Relaxed point defects in BeSe (P63mc)

Each is one defect in a periodic cell, named by the atoms that it adds and removes. Nearby atoms may have rearranged, and its site needn't be the most stable one. Unless it was free, the lattice is the bulk crystal's, which may come from another functional.

One interstitial H atom (Be28HSe28, charge +1), loosely relaxed in r2SCAN:
57
Lattice="1.8197 -9.4554 0 -7.2788 -6.3036 -6.0048 9.0985 -3.1518 -6.0048" pbc="T T T"
Se 3.387 -16.611 -9.901
Se 5.463 -13.661 -9.786
Se 1.779 -13.583 -9.785
Se -0.004 -10.482 -9.78
Se 3.65 -10.536 -9.785
H 2.987 -7.552 -9.62
Be -0.009 -14.68 -9.01
Be 3.593 -14.55 -9.001
Be 5.492 -11.58 -9.013
Be -1.823 -11.54 -9.013
Be 1.797 -11.515 -8.985
Be -0.074 -8.443 -8.975
Be 4.127 -8.7 -8.801
Se -3.661 -14.678 -6.765
Se -0.004 -14.693 -6.776
Se 5.461 -11.55 -6.773
Se -1.822 -11.542 -6.771
Se 1.818 -11.538 -6.762
Se 9.072 -11.545 -6.812
Se -3.636 -8.384 -6.778
Se -0.001 -8.396 -6.767
Se 7.288 -8.388 -6.77
Se 1.816 -5.23 -6.783
Se 5.461 -5.242 -6.764
Se 3.67 -8.412 -6.726
Be -5.51 -13.601 -6.164
Be -1.826 -13.648 -6.043
Be 1.809 -13.64 -6.018
Be 5.465 -13.646 -6.013
Be -3.638 -10.486 -6.032
Be -0.004 -10.502 -6.007
Be 3.643 -10.525 -5.983
Be 7.274 -10.49 -6.026
Be -5.455 -7.33 -6.043
Be -1.825 -7.333 -6.022
Be 1.804 -7.327 -6.037
Be 5.488 -7.329 -5.987
Be 9.096 -7.313 -6.03
Be 7.28 -4.179 -6.024
Se -0.005 -10.5 -3.773
Se 3.642 -10.49 -3.756
Se 7.278 -10.476 -3.778
Se -1.819 -7.343 -3.781
Se 1.82 -7.336 -3.795
Se 5.456 -7.333 -3.758
Se -3.602 -4.187 -3.774
Se 0.007 -4.177 -3.782
Se 3.649 -4.18 -3.78
Be -1.814 -11.535 -2.984
Be 1.822 -11.537 -3.011
Be 0.001 -8.397 -3.045
Be 3.635 -8.385 -3.019
Be -1.758 -5.258 -3.001
Be 1.829 -5.226 -3.048
Be 3.638 -2.09 -3.01
Se 1.813 -5.196 -0.813
Se -0.001 -2.069 -0.77

One interstitial H atom (Be28HSe28, charge -1), loosely relaxed in r2SCAN:
57
Lattice="1.8197 -9.4554 0 -7.2788 -6.3036 -6.0048 9.0985 -3.1518 -6.0048" pbc="T T T"
Be 3.586 -17.51 -11.781
H 1.701 -9.387 -11.279
Se 1.806 -13.64 -9.774
Se 5.45 -13.648 -9.77
Se 3.654 -10.515 -9.767
Se 3.626 -16.784 -9.687
Se -0.026 -10.5 -9.688
Be -0.005 -14.698 -9.015
Be 3.629 -14.673 -9.004
Be -1.849 -11.562 -9.004
Be 5.456 -11.56 -8.997
Be 1.818 -11.545 -8.992
Be 3.627 -8.412 -8.988
Be 0.005 -8.401 -8.947
Se 8.976 -11.486 -6.86
Se -3.582 -14.751 -6.797
Se -0.002 -14.698 -6.767
Se -1.831 -11.563 -6.761
Se 1.807 -11.557 -6.75
Se 5.432 -11.557 -6.754
Se -3.59 -8.423 -6.777
Se 3.627 -8.416 -6.753
Se 7.255 -8.377 -6.763
Se 5.445 -5.253 -6.764
Se 1.804 -5.249 -6.758
Se -0.006 -8.401 -6.724
Be -1.825 -13.656 -6.001
Be 1.816 -13.659 -6.001
Be -3.681 -10.521 -6.026
Be -0.019 -10.515 -5.99
Be 3.625 -10.509 -6.005
Be 7.228 -10.47 -6.007
Be -5.405 -7.394 -6.04
Be 9.136 -7.372 -6.036
Be -1.823 -7.341 -6.006
Be 1.822 -7.348 -5.993
Be 5.433 -7.302 -6.033
Be 3.662 -4.232 -6.025
Be 7.854 -3.809 -5.779
Se -0.017 -10.509 -3.757
Se 3.634 -10.506 -3.77
Se 7.281 -10.499 -3.76
Se -1.838 -7.334 -3.775
Se 1.821 -7.34 -3.757
Se 5.453 -7.346 -3.769
Se -3.659 -4.201 -3.76
Se -0.009 -4.203 -3.765
Se 3.628 -4.195 -3.77
Be -0.015 -8.392 -3.053
Be -1.851 -11.563 -2.951
Be 1.813 -11.558 -3.014
Be 3.641 -8.404 -3.016
Be -1.833 -5.239 -2.996
Be 3.645 -2.102 -3.01
Be 1.82 -5.225 -2.946
Se 1.826 -5.259 -0.753
Se 0.054 -2.129 -0.796

One interstitial H atom (Be54HSe54, atomic moments summing to 0.6 μB), relaxed in r2SCAN:
109
Lattice="1.8197 -3.1518 12.0097 9.0985 -9.4554 0 10.9182 6.3036 -6.0048" pbc="T T T"
Se 18.204 -4.188 -3.761
Se 16.28 -1.051 -3.766
Se 12.702 -1.046 -3.758
Se 10.911 2.112 -3.753
Se 14.555 2.08 -3.765
Be 16.381 -5.246 -3.002
Be 10.9 -2.096 -2.994
Be 14.499 -2.105 -2.992
Be 18.082 -2.094 -3.014
Be 9.094 1.054 -3.003
Be 12.727 1.053 -2.998
Be 10.926 4.213 -2.982
Se 9.084 -5.208 -0.799
Se 16.376 -5.249 -0.759
Se 7.274 -2.084 -0.769
Se 10.915 -2.093 -0.752
Se 14.549 -2.103 -0.75
Se 18.197 -2.103 -0.778
Se 5.458 1.057 -0.758
Se 9.101 1.054 -0.761
Se 12.741 1.051 -0.755
Se 10.893 -8.387 -0.705
Se 12.736 -5.253 -0.744
Se 10.926 4.206 -0.745
Be 9.017 -7.305 -0.083
Be 12.741 -7.354 0.016
Be 7.265 -4.177 -0.008
Be 10.913 -4.197 -0.004
Be 14.555 -4.201 0.008
Be 18.196 -4.2 -0.007
Be 16.379 -1.053 -0.001
Be 1.826 -1.046 0.016
Be 5.46 -1.041 0
Be 9.097 -1.044 0.002
Be 12.736 -1.047 0.009
Be 7.285 2.105 -0.002
Be 10.922 2.099 -0.001
Se 8.688 -7.119 2.072
Se 10.908 -4.214 2.24
Se 18.189 -4.193 2.233
Se 7.222 -4.12 2.239
Se 5.457 -1.029 2.246
Se 9.103 -1.044 2.247
Se 16.376 -1.048 2.243
Se 7.322 2.109 2.241
Se 10.934 2.099 2.24
Se 12.833 -7.347 2.257
Se 14.554 -4.199 2.25
Se 1.864 -1.117 2.258
Se 12.738 -1.05 2.251
H 10.137 -7.915 2.695
Be 5.443 -5.254 3.003
Be 12.737 -5.256 3.017
Be 20 -5.257 2.984
Be 9.028 -5.157 2.987
Be 16.377 -5.249 3.001
Be 3.668 -2.145 3.011
Be 7.264 -2.053 3.013
Be 10.919 -2.107 3
Be 14.558 -2.099 3.005
Be 5.524 1.065 3.012
Be 9.125 1.054 3.005
Be 12.746 1.051 3.011
Be 11.289 -8.607 3.159
Se 5.459 -5.258 5.248
Se 9.098 -5.253 5.225
Se 16.36 -5.253 5.244
Se 19.974 -5.265 5.21
Se 10.92 -2.1 5.245
Se 14.553 -2.097 5.248
Se 10.977 -8.439 5.32
Se 14.58 -8.408 5.26
Se 12.733 -5.257 5.255
Se 3.655 -2.117 5.259
Se 7.282 -2.097 5.257
Se 9.106 1.05 5.25
Se 12.743 1.056 5.256
Be 10.941 -10.533 6.046
Be 9.109 -7.36 5.965
Be 12.772 -7.353 6.039
Be 16.388 -7.352 6.014
Be 3.645 -4.21 6.018
Be 7.28 -4.206 6.002
Be 10.914 -4.202 6.001
Be 14.546 -4.198 6.008
Be 18.171 -4.201 5.998
Be 5.465 -1.054 6.024
Be 9.103 -1.049 6.01
Be 12.737 -1.046 6.012
Be 16.376 -1.049 6.001
Be 10.92 2.103 6.005
Se 9.093 -7.347 8.219
Se 7.273 -4.198 8.245
Se 10.907 -4.199 8.245
Se 10.92 -10.514 8.277
Se 16.373 -7.355 8.257
Se 12.752 -7.348 8.268
Se 3.643 -4.2 8.265
Se 5.451 -1.053 8.269
Se 9.097 -1.043 8.252
Be 7.281 -8.399 8.998
Be 10.914 -8.389 8.983
Be 14.563 -8.41 9.024
Be 5.461 -5.252 9.011
Be 9.09 -5.249 8.996
Be 3.637 -2.104 9.049
Be 7.279 -2.098 9.01
Se 7.276 -8.402 11.244
Se 5.46 -5.247 11.254
